Relaxed surfaces of Al2GeSe (Pna21)

Miller indices refer to the conventional cell with roughly a = 7.1 Å, b = 8.1 Å, c = 6.7 Å. A slab's termination, or an adsorbate's site, needn't be the most stable one. Unless it was free, the lattice is the bulk crystal's, which may come from another functional.

A (010) slab (16 Al, 8 Ge and 8 Se atoms), relaxed in r2SCAN:
32
Lattice="6.6717 0 0 0 7.0425 0 0 0 28.2107" pbc="T T F"
Ge 6.574 0.402 6.586
Se 3.399 2.899 7.093
Al 2.041 0.946 7.547
Al 5.818 2.497 7.539
Al 5.969 6.48 8.789
Se 3.361 6.452 9.025
Al 2.491 4.035 9.124
Ge 0.042 4.164 9.056
Se 0.03 0.545 11.043
Al 5.815 2.966 11.002
Ge 3.373 2.876 11.078
Al 2.584 0.583 11.192
Al 2.59 4.103 13.014
Se 0.04 4.094 13.086
Ge 3.375 6.391 13.134
Al 5.814 6.487 13.155
Al 2.479 0.555 15.056
Ge 0.04 0.651 15.077
Se 3.376 2.949 15.125
Al 5.926 2.939 15.197
Al 5.92 6.46 17.019
Ge 0.038 4.167 17.133
Al 2.48 4.076 17.209
Se 3.365 6.498 17.168
Al 5.827 3.008 19.086
Se 0.026 0.59 19.186
Ge 3.378 2.879 19.155
Al 2.633 0.563 19.422
Al 2.482 4.545 20.671
Al 5.376 6.097 20.664
Se 0.064 4.143 21.118
Ge 3.238 6.64 21.625

A (010) slab (16 Al, 8 Ge and 8 Se atoms), relaxed in r2SCAN:
32
Lattice="6.6717 0 0 0 7.0425 0 0 0 28.2295" pbc="T T F"
Ge 6.648 3.966 6.66
Se 3.345 6.516 7.031
Al 5.649 5.939 7.546
Al 2.182 4.392 7.587
Al 5.815 3.083 8.824
Se 0.021 0.609 9.03
Al 2.606 0.594 9.122
Ge 3.378 2.896 9.071
Al 2.597 4.129 11.027
Se 0.037 4.107 11.057
Ge 3.37 6.426 11.096
Al 5.815 6.511 11.177
Al 2.485 0.588 13.011
Ge 0.047 0.676 13.091
Se 3.386 2.977 13.135
Al 5.941 2.967 13.185
Al 5.941 6.488 15.045
Ge 0.047 4.197 15.138
Se 3.386 6.498 15.094
Al 2.485 4.11 15.218
Ge 3.37 2.905 17.134
Al 5.815 2.99 17.052
Se 0.037 0.586 17.172
Al 2.597 0.607 17.202
Al 2.606 4.116 19.107
Se 0.021 4.13 19.2
Ge 3.378 6.417 19.158
Al 5.815 6.604 19.406
Al 2.182 0.871 20.642
Al 5.649 2.417 20.683
Se 3.345 2.995 21.199
Ge 6.648 0.445 21.57

A (110) slab (16 Al, 8 Ge and 8 Se atoms), relaxed in r2SCAN with the first 14 atoms held:
32
Lattice="6.6717 0 0 0 10.7113 0 0 0 23.7147" pbc="T T F"
Al 2.436 4.97 9.707
Ge 6.671 5.075 9.728
Ge 3.335 2.735 10.059
Al 5.772 2.84 10.08
Al 2.436 8.931 10.923
Ge 6.671 8.938 11.03
Se 3.337 6.613 11.448
Al 5.891 6.663 11.378
Se 0.001 2.006 12.307
Al 2.555 2.082 12.266
Se 3.337 10.435 12.787
Al 5.891 10.358 12.827
Se 0.001 5.828 13.645
Al 2.555 5.777 13.715
Se 6.559 8.169 6.911
Se 3.252 5.819 7.404
Al 2.138 7.921 7.745
Al 5.542 6.307 8.052
Se 6.561 1.277 8.244
Ge 3.364 9.684 8.706
Al 2.204 1.077 8.808
Al 5.815 9.726 8.908
Ge 3.358 3.507 14.026
Al 5.79 3.502 14.409
Al 5.353 7.645 14.975
Ge 0.029 9.674 15.04
Al 2.493 9.417 15.114
Ge 3.144 7.122 15.672
Al 2.062 2.414 15.792
Al 5.672 0.879 16.135
Se 3.305 0.473 16.643
Ge 6.574 3.064 16.681

A (100) slab (16 Al, 8 Ge and 8 Se atoms), relaxed in r2SCAN:
32
Lattice="6.6717 0 0 0 8.0706 0 0 0 25.7724" pbc="T T F"
Ge 3.138 2.984 6.476
Se 3.364 7.063 7.06
Al 5.31 3.111 7.454
Al 5.616 6.954 7.765
Al 2.608 4.847 8.031
Al 2.725 1.207 8.124
Se 0.017 1.035 8.188
Ge 0.12 4.914 8.194
Ge 3.368 1.04 10.467
Se 3.392 5.048 10.534
Al 5.949 5.138 10.521
Al 5.805 0.964 10.614
Al 2.495 7.164 11.637
Se 0.061 3.045 11.718
Al 2.622 2.96 11.734
Ge 0.053 7.088 11.746
Ge 3.389 3.053 14.026
Al 5.958 6.995 14.038
Al 5.831 3.129 14.135
Se 3.397 7.08 14.055
Se 0.056 1.013 15.238
Al 2.469 4.999 15.159
Al 2.613 1.103 15.251
Ge 0.032 5.076 15.305
Ge 3.456 0.878 17.579
Se 3.353 5.07 17.584
Al 6.06 5.243 17.649
Al 5.944 0.811 17.741
Al 2.28 2.919 18.007
Al 1.974 7.146 18.318
Se 0.029 3.028 18.713
Ge 6.473 7.019 19.296

A (120) slab (24 Al, 12 Ge and 12 Se atoms), relaxed in r2SCAN:
48
Lattice="6.6717 0 0 0 16.2334 0 0 0 22.2619" pbc="T T F"
Ge 6.494 0.123 6.545
Ge 6.529 12.182 6.561
Se 0.014 4.076 7.018
Se 0.007 8.082 7.065
Al 2.051 12.134 7.482
Al 1.955 0.01 7.563
Al 2.324 8.144 7.64
Al 2.241 4.12 7.783
Al 6.1 14.236 7.806
Al 5.919 10.298 8.029
Ge 3.445 10.211 8.08
Se 3.351 14.294 8.147
Al 6.113 1.905 8.208
Ge 3.481 6.093 8.243
Se 3.389 2.017 8.255
Al 5.941 6.098 8.37
Al 2.651 10.198 10.421
Se 0.074 14.208 10.426
Se 0.084 10.159 10.499
Ge 0.063 2.105 10.566
Al 2.54 6.124 10.559
Al 2.616 14.217 10.579
Al 2.515 2.038 10.72
Ge 0.098 6.162 10.658
Al 5.851 0.06 11.542
Ge 3.434 12.17 11.604
Al 5.952 4.115 11.683
Al 5.876 12.208 11.703
Ge 3.399 16.227 11.696
Se 3.41 4.124 11.836
Al 5.986 8.134 11.841
Se 3.42 8.173 11.763
Al 2.605 12.233 13.892
Se 0.053 0.081 14.007
Ge 0.145 12.238 14.019
Al 2.778 0.194 14.054
Se 0.016 4.038 14.115
Al 2.583 8.033 14.233
Ge 0.109 8.121 14.182
Al 2.764 4.095 14.456
Al 5.577 14.211 14.479
Al 5.66 10.187 14.622
Al 5.291 2.088 14.699
Al 5.387 6.197 14.78
Se 3.343 10.249 15.197
Se 3.349 14.255 15.244
Ge 3.158 1.975 15.716
Ge 3.193 6.149 15.701

A (210) slab (32 Al, 16 Ge and 16 Se atoms), relaxed in r2SCAN with the first 24 atoms held:
64
Lattice="6.6717 0 0 0 17.6107 0 0 0 26.3971" pbc="T T F"
Ge 3.335 13.68 11.009
Al 5.772 13.654 11.113
Se 0.001 16.023 11.311
Al 2.555 15.954 11.363
Al 5.891 2.979 11.896
Se 3.337 3.064 11.881
Se 0.001 5.385 12.111
Al 2.555 5.47 12.095
Al 5.891 10.105 12.629
Se 3.337 10.036 12.68
Al 2.436 12.405 12.878
Ge 6.671 12.38 12.982
Ge 3.335 16.971 13.415
Al 5.772 17.065 13.467
Al 2.436 1.598 13.752
Ge 6.671 1.691 13.804
Ge 3.335 6.283 14.237
Al 5.772 6.257 14.34
Se 0.001 8.626 14.538
Al 2.555 8.557 14.59
Al 5.891 13.193 15.124
Se 3.337 13.277 15.108
Se 0.001 15.599 15.338
Al 2.555 15.683 15.323
Ge 3.112 13.904 6.578
Ge 6.525 16.759 6.986
Ge 3.211 3.302 7.344
Al 5.234 14.768 7.372
Al 2.021 15.847 7.573
Se 6.635 5.754 8.14
Al 5.38 3.615 8.373
Al 2.347 5.227 8.501
Se 3.321 10.499 8.64
Al 2.639 12.962 8.774
Se 6.63 12.825 8.891
Al 5.827 17.439 9.215
Al 5.582 10.711 9.323
Al 2.389 2.174 9.366
Se 3.245 17.376 9.433
Ge 6.635 2.082 9.775
Al 5.738 6.787 10.141
Ge 3.297 6.753 10.156
Al 2.469 9.035 10.434
Ge 0.02 9.004 10.583
Al 5.884 2.553 15.894
Se 3.319 2.669 16.029
Al 2.439 5.037 16.117
Ge 6.671 4.859 16.202
Ge 3.345 9.699 16.642
Al 5.799 9.697 16.681
Al 2.416 11.939 17.042
Ge 6.644 11.938 17.106
Al 2.182 0.834 17.191
Ge 3.393 16.438 17.55
Al 5.554 6.257 17.736
Al 5.871 16.411 17.696
Se 6.611 1.241 17.862
Al 2.263 8.003 17.886
Se 3.264 5.879 18.436
Se 6.624 8.221 18.61
Al 5.663 13.402 18.763
Al 1.991 14.97 18.892
Se 3.281 12.874 19.125
Ge 6.492 15.383 19.859

A (110) slab (32 Al, 16 Ge and 16 Se atoms), relaxed in r2SCAN:
64
Lattice="6.6717 0 0 0 21.4226 0 0 0 25.0934" pbc="T T F"
Se 0.006 18.888 7.013
Se 3.376 16.607 7.503
Al 2.271 18.722 7.825
Al 5.692 17.006 8.131
Se 6.661 1.275 8.329
Ge 3.275 9.263 8.375
Se 0.036 11.873 8.375
Al 2.418 11.452 8.84
Ge 3.466 20.501 8.803
Al 2.291 1.202 8.958
Al 5.92 20.479 8.971
Ge 6.548 5.248 9.205
Al 5.445 9.889 9.253
Al 2.556 15.649 9.726
Ge 0.1 15.67 9.769
Ge 3.457 2.951 10.044
Ge 3.395 13.379 9.981
Al 5.839 13.398 10.037
Al 5.929 3.039 10.063
Al 2.055 4.953 10.149
Al 2.482 8.901 10.695
Ge 0.041 8.843 11.031
Al 2.547 19.708 10.986
Ge 0.102 19.641 11.089
Al 5.915 6.514 11.201
Al 6.011 17.363 11.397
Se 3.323 6.647 11.523
Se 3.448 17.341 11.457
Al 2.596 2.192 12.24
Al 2.668 12.721 12.238
Se 0.042 2.056 12.331
Se 0.098 12.669 12.3
Se 3.378 10.384 12.763
Se 3.434 21.194 12.794
Al 5.932 10.248 12.853
Al 6.004 21.142 12.855
Se 6.659 5.794 13.571
Se 0.112 16.522 13.637
Al 2.675 16.5 13.696
Al 2.579 5.926 13.893
Ge 3.438 14.222 14.004
Ge 3.377 3.598 14.062
Al 5.883 14.155 14.107
Al 5.818 3.54 14.399
Al 5.39 7.487 14.944
Al 2.594 9.401 15.03
Ge 0.121 9.489 15.049
Ge 0.059 20.484 15.113
Al 2.503 20.465 15.057
Ge 3.436 18.193 15.324
Al 5.892 18.214 15.367
Al 2.109 2.551 15.84
Ge 3.212 7.193 15.889
Al 5.627 11.238 16.136
Al 2.584 13.384 16.122
Al 5.754 0.989 16.253
Ge 0.13 13.362 16.29
Se 3.372 0.568 16.718
Ge 6.611 3.177 16.718
Se 3.325 11.165 16.765
Al 2.356 16.857 16.962
Al 5.607 15.141 17.268
Se 0.041 17.256 17.591
Se 3.342 14.975 18.081

A (210) slab (64 Al, 32 Ge and 32 Se atoms), relaxed in r2SCAN:
128
Lattice="6.6717 0 0 0 35.2215 0 0 0 27.2188" pbc="T T F"
Ge 3.188 31.492 6.556
Ge 6.575 34.325 6.93
Ge 3.267 3.308 7.252
Ge 3.234 20.919 7.364
Al 5.317 32.315 7.379
Al 2.081 33.432 7.516
Se 0.02 5.771 8.109
Se 0.033 23.405 8.111
Al 5.43 3.604 8.3
Al 5.405 21.336 8.331
Al 2.398 5.208 8.423
Al 2.422 22.911 8.487
Se 3.368 10.451 8.645
Se 3.39 28.132 8.643
Se 0.013 12.783 8.832
Al 2.711 30.588 8.773
Se 0.016 30.463 8.898
Al 5.882 35.024 9.147
Al 2.442 2.156 9.278
Al 5.654 28.333 9.32
Al 5.683 10.655 9.36
Se 3.354 17.417 9.412
Se 3.305 35.008 9.375
Al 2.306 12.416 9.533
Al 2.615 19.886 9.508
Ge 0.018 2.071 9.676
Ge 0.139 19.84 9.663
Ge 3.379 6.687 10.115
Al 5.605 17.843 10.051
Ge 3.382 24.413 10.116
Al 5.822 6.699 10.162
Al 5.825 24.409 10.167
Al 2.543 8.929 10.533
Al 2.554 26.692 10.467
Ge 0.086 8.942 10.597
Ge 0.106 26.63 10.566
Ge 3.386 31.347 10.998
Al 5.861 13.659 11.132
Ge 3.418 13.826 11.066
Al 5.826 31.311 11.14
Se 0.048 16.009 11.283
Al 2.599 33.623 11.332
Se 0.052 33.66 11.271
Al 2.609 16.132 11.37
Al 5.923 2.869 11.823
Se 3.378 3.04 11.8
Al 5.968 20.602 11.887
Se 3.41 20.699 11.86
Se 0.076 5.332 12.105
Al 2.638 5.403 12.072
Se 0.067 22.995 12.101
Al 2.634 23.135 12.067
Al 5.988 10.097 12.638
Al 5.978 27.699 12.635
Se 3.423 10.05 12.687
Se 3.413 27.66 12.686
Al 2.525 12.464 12.942
Al 2.498 30.056 12.854
Ge 0.078 12.377 13.003
Ge 0.058 29.983 12.985
Ge 3.416 34.569 13.427
Al 5.862 34.606 13.433
Ge 3.39 17.013 13.46
Al 2.49 1.576 13.615
Al 5.825 17.086 13.604
Ge 0.054 1.649 13.759
Ge 0.08 19.315 13.792
Al 2.526 19.278 13.786
Ge 3.414 6.286 14.215
Ge 3.394 23.901 14.234
Al 5.86 6.199 14.277
Al 5.834 23.828 14.365
Se 0.087 8.612 14.532
Se 0.077 26.224 14.532
Al 2.652 8.565 14.581
Al 2.642 26.185 14.583
Se 3.412 13.33 15.114
Al 5.973 13.259 15.147
Se 3.403 30.889 15.118
Al 5.97 30.749 15.151
Al 2.632 33.282 15.331
Se 0.043 15.623 15.419
Al 2.587 15.793 15.396
Se 0.075 33.185 15.359
Al 5.945 2.53 15.849
Se 3.384 2.654 15.935
Se 3.388 20.224 15.948
Al 5.935 20.261 15.886
Al 2.525 5.003 16.087
Al 2.49 22.573 16.079
Ge 0.082 4.836 16.152
Ge 0.05 22.537 16.221
Ge 3.422 9.72 16.622
Al 5.879 9.733 16.686
Ge 3.442 27.254 16.653
Al 5.89 27.192 16.752
Ge 0.043 11.976 17.104
Al 2.486 11.964 17.057
Ge 0.047 29.471 17.103
Al 2.489 29.475 17.052
Al 2.269 0.819 17.168
Ge 3.353 16.591 17.543
Ge 3.474 34.044 17.556
Al 5.642 6.247 17.685
Al 5.951 33.998 17.711
Se 0.018 1.245 17.807
Se 6.641 18.876 17.844
Al 2.347 8.007 17.859
Al 5.778 16.506 17.941
Al 2.318 25.551 17.898
Al 2.546 18.86 18.071
Se 3.352 23.421 18.321
Se 3.349 5.879 18.386
Al 6.047 23.296 18.446
Se 0.032 8.211 18.574
Se 0.055 25.752 18.576
Al 5.758 30.973 18.732
Al 5.734 13.454 18.796
Al 2.094 15.058 18.919
Al 2.069 32.547 18.888
Se 3.356 12.891 19.11
Se 3.369 30.479 19.107
Al 5.417 20.452 19.703
Al 1.981 21.568 19.84
Ge 6.569 32.965 19.855
Ge 6.603 15.354 19.967
Ge 3.239 19.559 20.289
Ge 6.524 22.392 20.662
